Relaxed structures: Cmcm ZrSi2(010) on I4/mcm Nb5Si3(110)

8 cells of ZrSi2(010) on 3 of Nb5Si3(110), with [10-1] along [1-13]; the film is strained by +2.9% and −3.2% in the plane and +0.2% along its normal. The learned potential PET-MAD placed the film on the substrate, for up to three pairs of terminations. DFT then relaxed up to 6 Å on each side of the interface, with the rest of the substrate held and the rest of the film rigid, and the same atoms of each slab alone.

The interface (60 Nb, 100 Si and 32 Zr atoms), relaxed in r2SCAN+rVV10:
192
Lattice="7.5773 7.0929 0 -7.5772 7.0929 0 0 0 40.32" pbc="T T F"
Si -0.002 1.261 6.809
Nb -3.773 3.547 6.848
Nb 1.278 3.547 6.848
Si -5.053 5.835 6.81
Si -0.002 5.835 6.81
Si 5.05 5.835 6.81
Si -2.528 8.353 6.809
Si 2.524 8.353 6.809
Nb -1.247 10.64 6.848
Nb -1.278 3.546 6.851
Nb 3.773 3.546 6.851
Nb 1.248 10.639 6.851
Nb -2.526 6.068 8.082
Nb 2.526 6.068 8.082
Nb -5.052 8.124 8.086
Nb 0 8.124 8.086
Nb 5.051 8.124 8.086
Nb 0 13.161 8.082
Si -2.529 3.549 9.11
Si 2.522 3.549 9.11
Si -0.004 10.642 9.11
Nb -0.001 2.128 9.309
Nb -5.055 4.965 9.309
Nb -0.003 4.965 9.309
Nb 5.048 4.965 9.309
Nb -2.527 9.22 9.309
Nb 2.525 9.22 9.309
Si -6.315 7.092 10.226
Si -3.79 7.092 10.227
Si -1.264 7.092 10.226
Si 1.261 7.092 10.227
Si 3.788 7.092 10.226
Si 6.313 7.092 10.227
Nb -2.527 5.02 11.282
Nb 2.524 5.02 11.282
Nb -5.05 9.168 11.281
Nb 0.001 9.168 11.281
Nb 5.053 9.168 11.281
Nb -0.001 12.112 11.282
Si 0 3.546 11.472
Si -2.526 10.639 11.472
Si 2.526 10.639 11.472
Nb 0 1.012 12.354
Nb -5.051 6.081 12.354
Nb 0 6.081 12.354
Nb 5.052 6.081 12.354
Nb -2.526 8.105 12.354
Nb 2.526 8.105 12.354
Nb -3.789 3.546 13.805
Nb -1.263 3.546 13.805
Nb 1.263 3.546 13.805
Nb 3.789 3.546 13.805
Si -2.526 5.88 13.805
Si 2.526 5.88 13.805
Si -5.052 8.305 13.805
Si 0 8.305 13.805
Si 5.051 8.306 13.805
Nb -1.263 10.639 13.805
Nb 1.263 10.639 13.805
Si 0 12.973 13.805
Nb -0.012 1.04 15.236
Nb 5.051 6.04 15.237
Nb -5.055 6.093 15.238
Nb 0.003 6.093 15.239
Nb 2.537 8.132 15.237
Nb -2.526 8.086 15.252
Si -0.011 3.608 16.151
Si -2.526 10.587 16.183
Si 2.537 10.701 16.151
Nb 2.541 4.959 16.344
Nb -5.069 9.162 16.326
Nb 0.017 9.163 16.326
Nb 5.051 9.186 16.338
Nb -0.016 12.052 16.345
Nb -2.526 4.985 16.379
Si -6.362 7.022 17.293
Si 1.31 7.022 17.295
Si 3.807 7.049 17.282
Si 6.295 7.05 17.281
Si -3.827 7.071 17.339
Si -1.225 7.071 17.34
Nb -0.033 2.09 18.226
Nb 2.558 9.183 18.227
Nb 5.052 4.923 18.428
Nb -2.527 9.135 18.438
Si 2.618 3.522 18.574
Nb -5.083 4.971 18.569
Nb 0.029 4.972 18.568
Si -0.092 10.614 18.574
Si -2.527 3.544 18.675
Nb -5.269 8.079 19.281
Nb 0.217 8.08 19.282
Nb 5.051 8.097 19.307
Nb 2.683 6.124 19.431
Nb -2.527 6.162 19.413
Nb -0.156 13.219 19.428
Si 1.113 3.118 20.568
Si 1.41 10.209 20.571
Si -0.382 1.228 20.913
Si 2.907 8.32 20.914
Si 5.048 6.142 21.004
Si -2.531 10.029 21.007
Si -4.236 4.62 21.083
Si -0.818 4.621 21.083
Si -2.527 2.688 21.226
Si 3.166 4.463 21.24
Si -5.898 6.407 21.177
Si 0.845 6.406 21.177
Si -0.653 11.559 21.234
Si -3.901 7.989 21.31
Si -1.157 7.991 21.307
Si -2.527 6.155 21.872
Zr -0.645 2.829 23.24
Zr 3.126 6.372 23.178
Zr 3.168 9.922 23.24
Zr -0.604 13.465 23.176
Zr -4.363 9.896 23.311
Zr -0.69 9.898 23.305
Zr -4.486 6.312 23.524
Zr -0.567 6.312 23.523
Si 5.05 8.124 24.027
Si -2.527 4.553 24.135
Si 1.324 4.556 24.085
Si -6.333 8.149 24.065
Si -2.526 8.108 24.138
Si 1.279 8.15 24.064
Si 1.199 11.649 24.086
Si -2.527 11.688 24.072
Si -2.526 2.801 25.673
Si 1.262 2.801 25.673
Si -6.315 6.347 25.673
Si -2.526 6.347 25.673
Si 1.262 6.347 25.673
Si 5.051 6.347 25.673
Si -2.526 9.893 25.673
Si 1.262 9.893 25.673
Zr -0.633 1.028 26.456
Zr -4.421 4.574 26.456
Zr -0.633 4.574 26.456
Zr 3.156 4.574 26.456
Zr -4.421 8.12 26.456
Zr -0.633 8.12 26.456
Zr 3.156 8.12 26.456
Zr -0.633 11.667 26.456
Si -0.635 2.8 28.616
Si -2.526 4.573 28.581
Si 1.262 4.573 28.581
Si -4.424 6.347 28.616
Si -0.635 6.347 28.616
Si 3.154 6.347 28.616
Si -6.315 8.119 28.581
Si -2.526 8.119 28.581
Si 1.262 8.119 28.581
Si 5.051 8.119 28.581
Si -4.424 9.893 28.616
Si -0.635 9.893 28.616
Si 3.154 9.893 28.616
Si -2.526 11.666 28.581
Si 1.262 11.666 28.581
Si -0.635 13.439 28.616
Zr -2.528 2.8 30.714
Zr 1.26 2.8 30.714
Zr -6.317 6.347 30.714
Zr -2.528 6.347 30.714
Zr 1.26 6.347 30.714
Zr 5.049 6.347 30.714
Zr -2.528 9.893 30.714
Zr 1.261 9.893 30.714
Si -0.635 1.027 31.617
Si -4.423 4.573 31.617
Si -0.635 4.573 31.617
Si 3.154 4.574 31.617
Si -4.423 8.12 31.617
Si -0.635 8.12 31.617
Si 3.154 8.12 31.617
Si -0.635 11.666 31.617
Si -0.638 2.803 33.34
Si -4.427 6.35 33.34
Si -0.638 6.35 33.34
Si 3.15 6.35 33.34
Si -4.427 9.896 33.34
Si -0.638 9.896 33.34
Si 3.15 9.896 33.34
Si -0.638 13.442 33.34
Zr -2.535 4.577 33.632
Zr 1.254 4.577 33.632
Zr -6.323 8.123 33.632
Zr -2.535 8.123 33.632
Zr 1.254 8.123 33.632
Zr 5.043 8.123 33.632
Zr -2.535 11.67 33.632
Zr 1.254 11.67 33.632

The strained slab of Cmcm ZrSi2(010) alone (64 Si and 32 Zr atoms), relaxed in r2SCAN+rVV10:
96
Lattice="7.5773 7.0929 0 -7.5772 7.0929 0 0 0 25.6" pbc="T T F"
Si -0.633 0.92 6.532
Si -4.421 4.466 6.532
Si -0.633 4.466 6.532
Si 3.156 4.466 6.532
Si -4.421 8.013 6.532
Si -0.633 8.013 6.532
Si 3.156 8.013 6.532
Si -0.633 11.559 6.532
Si -2.527 2.692 6.59
Si 1.262 2.692 6.59
Si -6.316 6.239 6.59
Si -2.527 6.239 6.59
Si 1.262 6.239 6.59
Si 5.05 6.239 6.59
Si -2.527 9.785 6.59
Si 1.262 9.785 6.59
Zr -0.633 2.693 8.801
Zr -4.421 6.239 8.801
Zr -0.633 6.239 8.801
Zr 3.156 6.239 8.801
Zr -4.421 9.785 8.801
Zr -0.633 9.785 8.801
Zr 3.156 9.785 8.801
Zr -0.633 13.332 8.801
Si -2.527 4.466 9.441
Si 1.262 4.466 9.441
Si -6.316 8.012 9.441
Si -2.527 8.012 9.441
Si 1.262 8.012 9.441
Si 5.05 8.012 9.441
Si -2.527 11.559 9.441
Si 1.262 11.559 9.441
Si -2.527 2.692 11.07
Si 1.262 2.692 11.07
Si -6.315 6.238 11.07
Si -2.527 6.238 11.07
Si 1.262 6.238 11.07
Si 5.051 6.238 11.07
Si -2.527 9.785 11.07
Si 1.262 9.785 11.07
Zr -0.633 0.919 11.853
Zr -4.422 4.465 11.853
Zr -0.633 4.465 11.853
Zr 3.156 4.465 11.853
Zr -4.422 8.012 11.853
Zr -0.633 8.012 11.853
Zr 3.156 8.012 11.853
Zr -0.633 11.558 11.853
Si -0.635 2.691 14.012
Si -2.527 4.464 13.978
Si 1.262 4.464 13.978
Si -4.424 6.238 14.012
Si -0.635 6.238 14.012
Si 3.153 6.238 14.012
Si -6.315 8.01 13.978
Si -2.527 8.01 13.978
Si 1.262 8.01 13.978
Si 5.051 8.01 13.978
Si -4.424 9.784 14.012
Si -0.635 9.784 14.012
Si 3.153 9.784 14.012
Si -2.527 11.557 13.978
Si 1.262 11.557 13.978
Si -0.635 13.331 14.012
Zr -2.529 2.691 16.111
Zr 1.26 2.691 16.111
Zr -6.317 6.238 16.111
Zr -2.529 6.238 16.111
Zr 1.26 6.238 16.111
Zr 5.049 6.238 16.111
Zr -2.529 9.784 16.111
Zr 1.26 9.784 16.111
Si -0.635 0.918 17.014
Si -4.424 4.465 17.014
Si -0.635 4.465 17.014
Si 3.154 4.465 17.014
Si -4.423 8.011 17.014
Si -0.635 8.011 17.014
Si 3.154 8.011 17.014
Si -0.635 11.558 17.014
Si -0.639 2.694 18.736
Si -4.427 6.241 18.736
Si -0.639 6.241 18.736
Si 3.15 6.241 18.736
Si -4.427 9.787 18.736
Si -0.639 9.787 18.736
Si 3.15 9.787 18.736
Si -0.639 13.334 18.736
Zr -2.535 4.468 19.029
Zr 1.254 4.468 19.029
Zr -6.324 8.014 19.029
Zr -2.535 8.014 19.029
Zr 1.253 8.014 19.029
Zr 5.042 8.014 19.029
Zr -2.535 11.561 19.029
Zr 1.254 11.561 19.029

The interface (60 Nb, 100 Si and 32 Zr atoms), relaxed in r2SCAN+rVV10:
192
Lattice="7.5773 7.0929 0 -7.5772 7.0929 0 0 0 40.32" pbc="T T F"
Si -0.002 1.261 6.511
Nb -3.773 3.547 6.55
Nb 1.278 3.547 6.55
Si -5.053 5.835 6.512
Si -0.002 5.835 6.512
Si 5.05 5.835 6.512
Si -2.528 8.353 6.511
Si 2.524 8.353 6.511
Nb -1.247 10.64 6.55
Nb -1.278 3.546 6.553
Nb 3.773 3.546 6.553
Nb 1.248 10.639 6.553
Nb -2.526 6.068 7.784
Nb 2.526 6.068 7.784
Nb -5.052 8.124 7.787
Nb 0 8.124 7.787
Nb 5.051 8.124 7.787
Nb 0 13.161 7.784
Si -2.529 3.549 8.811
Si 2.522 3.549 8.811
Si -0.004 10.642 8.811
Nb -0.001 2.128 9.011
Nb -5.055 4.965 9.011
Nb -0.003 4.965 9.011
Nb 5.048 4.965 9.011
Nb -2.527 9.22 9.011
Nb 2.525 9.22 9.011
Si -6.315 7.092 9.928
Si -3.79 7.092 9.928
Si -1.264 7.092 9.928
Si 1.261 7.092 9.928
Si 3.788 7.092 9.928
Si 6.313 7.092 9.928
Nb -2.527 5.02 10.984
Nb 2.524 5.02 10.984
Nb -5.05 9.168 10.983
Nb 0.001 9.168 10.983
Nb 5.053 9.168 10.983
Nb -0.001 12.112 10.984
Si 0 3.546 11.173
Si -2.526 10.639 11.173
Si 2.526 10.639 11.173
Nb 0 1.012 12.055
Nb -5.051 6.081 12.055
Nb 0 6.081 12.055
Nb 5.052 6.081 12.055
Nb -2.526 8.105 12.055
Nb 2.526 8.105 12.055
Nb -3.789 3.546 13.507
Nb -1.263 3.546 13.507
Nb 1.263 3.546 13.507
Nb 3.789 3.546 13.507
Si -2.526 5.88 13.507
Si 2.526 5.88 13.507
Si -5.052 8.305 13.507
Si 0 8.305 13.507
Si 5.051 8.306 13.507
Nb -1.263 10.639 13.507
Nb 1.263 10.639 13.507
Si 0 12.973 13.507
Nb -0.002 1.008 14.939
Nb -0.002 6.084 14.939
Nb 5.049 6.077 14.939
Nb -2.528 8.108 14.939
Nb -5.027 6.062 14.963
Nb 2.55 8.123 14.963
Si 0.042 3.546 15.777
Si -2.558 10.639 15.806
Si 2.529 10.639 15.91
Nb 2.518 5.009 16.047
Nb -5.059 9.176 16.047
Nb -2.535 5.004 16.119
Nb 0.016 9.224 16.071
Nb 5.042 9.182 16.119
Nb 0.015 12.054 16.072
Si -6.333 7.048 17.003
Si 6.339 7.047 17.012
Si -3.781 7.101 17.042
Si -1.238 7.138 17.012
Si 1.244 7.137 17.003
Si 3.796 7.085 17.042
Nb -0.044 2.116 17.904
Nb -0.044 4.976 17.904
Nb 5.093 4.939 17.989
Nb -2.484 9.246 17.989
Nb -5.03 5.025 18.179
Nb 2.548 9.16 18.179
Si 2.573 3.546 18.314
Si -2.508 3.546 18.503
Si 0.036 10.639 18.497
Nb 2.421 6.051 18.976
Nb -5.156 8.133 18.976
Nb -2.401 6.261 19.108
Nb 5.177 7.924 19.108
Nb 0.018 8.043 19.172
Nb 0.018 13.235 19.171
Si 0.257 1.488 20.428
Si 0.257 5.604 20.428
Si 4.397 5.55 20.47
Si -3.18 8.633 20.47
Si -3.661 4.819 20.647
Si 3.917 9.365 20.648
Zr 2.231 3.545 21.294
Zr -1.304 3.545 21.372
Zr -1.617 10.638 21.519
Zr -5.217 6.973 21.626
Zr 2.361 7.211 21.626
Si 0.206 8.734 21.631
Si 0.206 12.541 21.63
Zr 1.916 10.638 21.684
Zr -1.646 6.949 21.86
Zr 5.932 7.234 21.86
Si 0.377 3.545 23.694
Si 2.232 5.307 23.705
Si -5.346 8.875 23.705
Si -3.507 10.638 23.68
Si -1.585 1.914 23.817
Si -3.53 3.545 23.763
Si -1.585 5.176 23.817
Si -5.395 5.321 23.833
Si -7.255 7.099 23.793
Si -3.505 7.061 23.812
Si 0.322 7.083 23.794
Si 4.073 7.122 23.812
Si -1.62 8.861 23.819
Si 2.182 8.861 23.834
Si 0.226 10.638 23.828
Si -1.62 12.415 23.818
Zr 0.297 1.772 25.951
Zr -3.492 5.318 25.951
Zr 0.297 5.318 25.951
Zr 4.085 5.318 25.951
Zr -3.492 8.864 25.951
Zr 0.297 8.864 25.951
Zr 4.085 8.864 25.951
Zr 0.297 12.411 25.951
Si -1.597 3.545 26.729
Si 2.192 3.545 26.729
Si -5.386 7.091 26.729
Si -1.597 7.091 26.729
Si 2.192 7.091 26.729
Si 5.98 7.091 26.729
Si -1.597 10.638 26.729
Si 2.192 10.638 26.729
Si -1.596 1.772 28.3
Si -5.384 5.318 28.3
Si -1.596 5.318 28.3
Si 2.193 5.318 28.3
Si -5.384 8.865 28.3
Si -1.596 8.865 28.3
Si 2.193 8.865 28.3
Si -1.596 12.411 28.3
Zr -3.491 3.545 29.083
Zr 0.298 3.545 29.083
Zr -7.279 7.092 29.083
Zr -3.491 7.092 29.083
Zr 0.298 7.092 29.083
Zr 4.087 7.092 29.083
Zr -3.491 10.638 29.083
Zr 0.298 10.638 29.083
Si -1.595 3.546 31.206
Si 2.194 3.546 31.206
Si -5.384 7.093 31.206
Si -1.595 7.093 31.206
Si 2.194 7.093 31.206
Si 5.982 7.093 31.206
Si -1.595 10.639 31.206
Si 2.194 10.639 31.206
Si 0.298 1.771 31.259
Si -3.491 5.317 31.259
Si 0.298 5.317 31.259
Si 4.086 5.317 31.259
Si -3.491 8.864 31.259
Si 0.298 8.864 31.259
Si 4.086 8.864 31.259
Si 0.298 12.41 31.259
Zr -1.598 1.771 33.341
Zr -5.387 5.318 33.341
Zr -1.598 5.318 33.341
Zr 2.191 5.318 33.341
Zr -5.386 8.864 33.341
Zr -1.598 8.864 33.341
Zr 2.191 8.864 33.341
Zr -1.598 12.411 33.341
Si -3.492 3.544 33.935
Si 0.297 3.544 33.935
Si -7.28 7.091 33.935
Si -3.492 7.091 33.935
Si 0.297 7.091 33.935
Si 4.086 7.091 33.935
Si -3.492 10.637 33.935
Si 0.297 10.637 33.935

The strained slab of Cmcm ZrSi2(010) alone (64 Si and 32 Zr atoms), relaxed in r2SCAN+rVV10:
96
Lattice="7.5773 7.0929 0 -7.5772 7.0929 0 0 0 25.92" pbc="T T F"
Si 0.332 1.77 6.54
Si -3.457 5.317 6.541
Si 0.331 5.317 6.54
Si 4.12 5.317 6.541
Si -3.458 8.863 6.542
Si 0.331 8.863 6.539
Si 4.12 8.863 6.542
Si 0.331 12.41 6.54
Zr -1.563 3.543 7.119
Zr 2.226 3.543 7.119
Zr -5.351 7.09 7.119
Zr -1.563 7.09 7.118
Zr 2.226 7.09 7.118
Zr 6.015 7.09 7.119
Zr -1.563 10.636 7.118
Zr 2.226 10.636 7.119
Si -3.457 3.544 9.231
Si 0.331 3.544 9.231
Si -7.246 7.09 9.231
Si -3.457 7.09 9.231
Si 0.331 7.09 9.23
Si 4.12 7.09 9.231
Si -3.457 10.637 9.231
Si 0.331 10.637 9.231
Si -1.563 1.77 9.273
Si -5.352 5.317 9.273
Si -1.563 5.317 9.273
Si 2.225 5.317 9.273
Si -5.352 8.863 9.273
Si -1.563 8.863 9.273
Si 2.225 8.863 9.273
Si -1.563 12.41 9.273
Zr 0.331 1.771 11.4
Zr -3.457 5.317 11.4
Zr 0.331 5.317 11.4
Zr 4.12 5.317 11.4
Zr -3.457 8.864 11.4
Zr 0.331 8.864 11.4
Zr 4.12 8.864 11.4
Zr 0.331 12.41 11.4
Si -1.562 3.544 12.179
Si 2.226 3.544 12.179
Si -5.351 7.091 12.179
Si -1.562 7.091 12.179
Si 2.226 7.091 12.179
Si 6.015 7.091 12.179
Si -1.562 10.637 12.179
Si 2.226 10.637 12.179
Si -1.561 1.771 13.75
Si -5.35 5.317 13.75
Si -1.561 5.317 13.75
Si 2.228 5.317 13.75
Si -5.35 8.864 13.75
Si -1.561 8.864 13.75
Si 2.228 8.864 13.75
Si -1.561 12.41 13.75
Zr -3.456 3.544 14.533
Zr 0.333 3.544 14.533
Zr -7.245 7.091 14.533
Zr -3.456 7.091 14.533
Zr 0.333 7.091 14.533
Zr 4.121 7.091 14.533
Zr -3.456 10.637 14.533
Zr 0.333 10.637 14.533
Si 0.332 1.77 16.709
Si -1.56 3.545 16.656
Si 2.228 3.545 16.656
Si -3.456 5.317 16.709
Si 0.332 5.317 16.709
Si 4.121 5.317 16.709
Si -5.349 7.092 16.656
Si -1.56 7.092 16.656
Si 2.228 7.092 16.656
Si 6.017 7.092 16.656
Si -3.456 8.863 16.709
Si 0.332 8.863 16.709
Si 4.121 8.863 16.709
Si -1.56 10.638 16.656
Si 2.228 10.638 16.656
Si 0.332 12.409 16.709
Zr -1.563 1.771 18.791
Zr -5.352 5.317 18.791
Zr -1.563 5.317 18.791
Zr 2.225 5.317 18.791
Zr -5.352 8.863 18.791
Zr -1.563 8.863 18.791
Zr 2.225 8.863 18.791
Zr -1.563 12.41 18.791
Si -3.457 3.543 19.385
Si 0.332 3.543 19.385
Si -7.246 7.09 19.385
Si -3.457 7.09 19.385
Si 0.332 7.09 19.385
Si 4.12 7.09 19.385
Si -3.457 10.636 19.385
Si 0.332 10.636 19.385

The interface (60 Nb, 100 Si and 32 Zr atoms), relaxed in r2SCAN+rVV10:
192
Lattice="7.5773 7.0929 0 -7.5772 7.0929 0 0 0 40.32" pbc="T T F"
Si -0.002 1.261 6.567
Nb -3.773 3.547 6.605
Nb -1.278 3.546 6.609
Nb 1.278 3.547 6.605
Nb 3.773 3.546 6.609
Si -5.053 5.835 6.567
Si -0.002 5.835 6.567
Si 5.05 5.835 6.567
Si -2.528 8.353 6.567
Si 2.524 8.353 6.567
Nb -1.247 10.64 6.605
Nb 1.248 10.639 6.609
Nb -2.526 6.068 7.839
Nb 2.526 6.068 7.839
Nb -5.052 8.124 7.843
Nb 0 8.124 7.843
Nb 5.051 8.124 7.843
Nb 0 13.161 7.839
Si -2.529 3.549 8.867
Si 2.522 3.549 8.867
Si -0.004 10.642 8.867
Nb -0.001 2.128 9.066
Nb -5.055 4.965 9.066
Nb -0.003 4.965 9.066
Nb 5.048 4.965 9.066
Nb -2.527 9.22 9.066
Nb 2.525 9.22 9.066
Si -6.315 7.092 9.984
Si -3.79 7.092 9.984
Si -1.264 7.092 9.984
Si 1.261 7.092 9.984
Si 3.788 7.092 9.984
Si 6.313 7.092 9.984
Nb -2.527 5.02 11.04
Nb 2.524 5.02 11.04
Nb -5.05 9.168 11.039
Nb 0.001 9.168 11.039
Nb 5.053 9.168 11.039
Nb -0.001 12.112 11.04
Si 0 3.546 11.229
Si -2.526 10.639 11.229
Si 2.526 10.639 11.229
Nb 0 1.012 12.111
Nb -5.051 6.081 12.111
Nb 0 6.081 12.111
Nb 5.052 6.081 12.111
Nb -2.526 8.105 12.111
Nb 2.526 8.105 12.111
Nb -3.789 3.546 13.563
Nb -1.263 3.546 13.563
Nb 1.263 3.546 13.563
Nb 3.789 3.546 13.563
Si -2.526 5.88 13.563
Si 2.526 5.88 13.563
Si -5.052 8.305 13.563
Si 0 8.305 13.563
Si 5.051 8.306 13.563
Nb -1.263 10.639 13.563
Nb 1.263 10.639 13.563
Si 0 12.973 13.563
Nb 0.041 1.009 15.018
Nb -5.095 6.084 15.013
Nb 0.04 6.082 15.017
Nb 5.052 6.06 15.001
Nb -2.524 8.126 15
Nb 2.483 8.103 15.012
Si -0.031 3.544 15.897
Si -2.527 10.639 15.889
Si 2.565 10.641 15.884
Nb -2.523 5.011 16.071
Nb -0.025 9.194 16.149
Nb 5.054 9.175 16.071
Nb 2.55 4.985 16.154
Nb -5.029 9.201 16.157
Nb -0.026 12.084 16.15
Si -3.838 7.058 17.047
Si 3.738 7.129 17.049
Si -1.216 7.055 17.052
Si 6.359 7.131 17.052
Si -6.317 7.096 17.192
Si 1.26 7.089 17.19
Nb 5.049 5.08 18.047
Nb -2.526 9.106 18.046
Nb 0.141 2.148 18.119
Nb -5.202 4.942 18.085
Nb 0.14 4.941 18.11
Nb 2.374 9.247 18.08
Si -2.529 3.547 18.188
Si 2.657 3.547 18.613
Si -0.122 10.639 18.592
Nb -2.531 5.991 18.947
Nb 5.044 8.196 18.948
Nb 2.73 6.124 19.275
Nb -4.839 8.062 19.273
Nb -0.212 8.065 19.268
Nb -0.221 13.213 19.268
Si 3.063 8.689 20.549
Si -0.595 1.602 20.6
Si -4.506 5.497 20.557
Si -0.583 5.496 20.587
Zr -2.55 3.547 20.914
Zr -2.577 10.641 20.921
Zr 1.245 10.642 21.045
Zr 1.242 3.546 21.054
Zr 5.015 7.003 21.433
Zr -2.553 7.184 21.434
Zr -6.334 7.089 21.541
Zr 1.243 7.099 21.551
Si 3.089 5.304 21.937
Si -4.484 8.882 21.934
Si -0.621 8.89 21.922
Si -0.623 12.393 21.92
Si -0.647 3.546 23.087
Si 3.103 10.644 23.111
Si -4.424 6.96 23.44
Si -0.687 6.954 23.431
Si 3.152 7.224 23.448
Si 6.889 7.243 23.42
Si 3.151 3.547 23.475
Si -0.683 10.642 23.471
Zr 5.021 5.339 24.249
Zr -2.556 8.85 24.25
Zr 1.266 1.803 24.294
Zr -2.558 5.234 24.297
Zr 1.265 5.291 24.296
Zr 1.202 8.9 24.297
Zr 5.016 8.956 24.298
Zr 1.201 12.385 24.295
Si -0.66 1.774 26.402
Si -2.558 3.548 26.437
Si 1.231 3.548 26.437
Si -4.449 5.321 26.402
Si -0.66 5.321 26.402
Si 3.128 5.321 26.402
Si -6.346 7.095 26.437
Si -2.558 7.095 26.437
Si 1.231 7.095 26.437
Si 5.02 7.095 26.437
Si -4.449 8.867 26.402
Si -0.66 8.867 26.402
Si 3.128 8.867 26.402
Si -2.558 10.641 26.437
Si 1.231 10.641 26.437
Si -0.66 12.414 26.402
Zr -0.662 3.549 28.563
Zr 3.126 3.549 28.563
Zr -4.451 7.095 28.563
Zr -0.662 7.095 28.563
Zr 3.126 7.095 28.563
Zr 6.915 7.095 28.563
Zr -0.662 10.642 28.563
Zr 3.126 10.642 28.563
Si 1.233 1.776 29.341
Si -2.556 5.322 29.341
Si 1.233 5.322 29.341
Si 5.021 5.322 29.341
Si -2.556 8.868 29.341
Si 1.233 8.868 29.341
Si 5.021 8.868 29.341
Si 1.233 12.415 29.341
Si -2.558 3.551 30.936
Si 1.231 3.551 30.936
Si -6.347 7.098 30.936
Si -2.558 7.098 30.936
Si 1.231 7.098 30.936
Si 5.019 7.098 30.936
Si -2.558 10.644 30.936
Si 1.231 10.644 30.936
Zr -0.663 1.777 31.64
Zr -4.452 5.323 31.64
Zr -0.663 5.323 31.64
Zr 3.125 5.323 31.64
Zr -4.452 8.869 31.64
Zr -0.663 8.869 31.64
Zr 3.125 8.869 31.64
Zr -0.663 12.416 31.64
Si 1.23 1.773 33.806
Si -0.659 3.553 33.84
Si 3.13 3.553 33.84
Si -2.559 5.32 33.806
Si 1.23 5.32 33.806
Si 5.018 5.32 33.806
Si -4.448 7.099 33.84
Si -0.659 7.099 33.84
Si 3.13 7.099 33.84
Si 6.918 7.099 33.84
Si -2.559 8.866 33.806
Si 1.23 8.866 33.806
Si 5.018 8.866 33.806
Si -0.659 10.646 33.84
Si 3.13 10.646 33.84
Si 1.23 12.413 33.806

The strained slab of Cmcm ZrSi2(010) alone (64 Si and 32 Zr atoms), relaxed in r2SCAN+rVV10:
96
Lattice="7.5773 7.0929 0 -7.5772 7.0929 0 0 0 26.88" pbc="T T F"
Si -0.904 5.314 6.855
Si -0.905 12.407 6.856
Si -4.693 8.861 7.151
Si 2.884 8.861 7.176
Zr -2.772 3.563 7.626
Zr 0.965 3.561 7.623
Zr -6.612 7.067 7.623
Zr -2.774 7.067 7.623
Zr 0.964 7.065 7.626
Zr 4.805 7.066 7.626
Zr -2.774 10.654 7.623
Zr 0.963 10.655 7.626
Si -0.904 1.767 8.337
Si -4.693 5.314 8.319
Si 2.884 5.313 8.319
Si -0.905 8.86 8.337
Si 2.884 3.329 9.603
Si -0.904 3.753 9.622
Si -0.905 6.873 9.621
Si 6.673 6.873 9.621
Si -4.693 7.298 9.603
Si 2.884 7.295 9.605
Si 2.884 10.425 9.605
Si -0.905 10.846 9.622
Zr 0.877 1.767 10.626
Zr -2.916 5.314 10.628
Zr 1.107 5.313 10.628
Zr 4.662 5.313 10.628
Zr -2.685 8.86 10.626
Zr 0.877 8.86 10.625
Zr 4.892 8.86 10.625
Zr 1.107 12.407 10.628
Si -0.903 1.766 12.748
Si -4.692 5.313 12.748
Si -0.903 5.313 12.748
Si 2.885 5.313 12.748
Si -4.692 8.859 12.748
Si -0.903 8.859 12.748
Si 2.885 8.859 12.748
Si -0.903 12.406 12.748
Si -2.801 3.54 12.782
Si 0.988 3.54 12.782
Si -6.589 7.087 12.782
Si -2.801 7.087 12.782
Si 0.988 7.087 12.782
Si 4.777 7.087 12.782
Si -2.801 10.633 12.782
Si 0.988 10.633 12.782
Zr -0.905 3.541 14.908
Zr 2.883 3.541 14.908
Zr -4.694 7.087 14.908
Zr -0.905 7.087 14.908
Zr 2.883 7.087 14.908
Zr 6.672 7.087 14.908
Zr -0.905 10.633 14.908
Zr 2.883 10.633 14.908
Si 0.99 1.768 15.686
Si -2.799 5.314 15.686
Si 0.99 5.314 15.686
Si 4.778 5.314 15.686
Si -2.799 8.86 15.686
Si 0.99 8.86 15.686
Si 4.778 8.86 15.686
Si 0.99 12.407 15.686
Si -2.801 3.543 17.281
Si 0.988 3.543 17.281
Si -6.59 7.089 17.281
Si -2.801 7.089 17.281
Si 0.988 7.089 17.281
Si 4.776 7.089 17.281
Si -2.801 10.636 17.281
Si 0.988 10.636 17.281
Zr -0.906 1.768 17.985
Zr -4.695 5.315 17.985
Zr -0.906 5.315 17.985
Zr 2.882 5.315 17.985
Zr -4.695 8.861 17.985
Zr -0.906 8.861 17.985
Zr 2.882 8.861 17.985
Zr -0.906 12.408 17.985
Si 0.987 1.765 20.151
Si -0.902 3.545 20.185
Si 2.887 3.545 20.185
Si -2.802 5.312 20.151
Si 0.987 5.312 20.151
Si 4.775 5.312 20.151
Si -4.691 7.091 20.185
Si -0.902 7.091 20.185
Si 2.886 7.091 20.185
Si 6.675 7.091 20.185
Si -2.802 8.858 20.151
Si 0.987 8.858 20.151
Si 4.775 8.858 20.151
Si -0.902 10.637 20.185
Si 2.887 10.637 20.185
Si 0.987 12.404 20.151
